Relaxed crystal structures

BaMg2Ga2N4 (Cm), relaxed in r2SCAN+rVV10:
{"group": "Cm", "cell": {"a": 11.801, "b": 3.404, "c": 8.373, "beta": 134.81}, "sites": [["Ba", "2a", 0, 0, 0], ["Mg", "2a", 0.1761, 0, 0.5504], ["Mg", "2a", 0.6356, 0, 0.814], ["Ga", "2a", 0.3689, 0, 0.1801], ["Ga", "2a", 0.8128, 0, 0.455], ["N", "2a", 0.2496, 0, 0.8573], ["N", "2a", 0.396, 0, 0.6277], ["N", "2a", 0.5955, 0, 0.3593], ["N", "2a", 0.7853, 0, 0.1966]]}

MgInGaS4 (P4122), relaxed in r2SCAN+rVV10:
{"group": "P4_122", "cell": {"a": 7.386, "c": 10.438}, "sites": [["Mg", "4a", 0, 0.2408, 0], ["In", "4b", 0.5, 0.238, 0], ["Ga", "4c", 0.2516, 0.2516, 0.375], ["S", "8d", 1.0004, 0.7545, 0.2549], ["S", "8d", 0.5115, 0.2466, 0.2495]]}

MgInGaS4 (P4122), relaxed in r2SCAN:
{"group": "P4_122", "cell": {"a": 7.41, "c": 10.474}, "sites": [["Mg", "4a", 0, 0.2405, 0], ["In", "4b", 0.5, 0.2383, 0], ["Ga", "4c", 0.2515, 0.2515, 0.375], ["S", "8d", 0.0002, 0.7542, 0.2548], ["S", "8d", 0.5115, 0.2467, 0.2493]]}

MgInGaS4 (I-4), relaxed in r2SCAN:
{"group": "I-4", "cell": {"a": 5.487, "c": 10.98}, "sites": [["Mg", "2a", 0, 0, 0], ["In", "2c", 0, 0.5, 0.25], ["Ga", "2b", 0, 0, 0.5], ["S", "8g", 0.2222, 0.251, 0.6243]]}
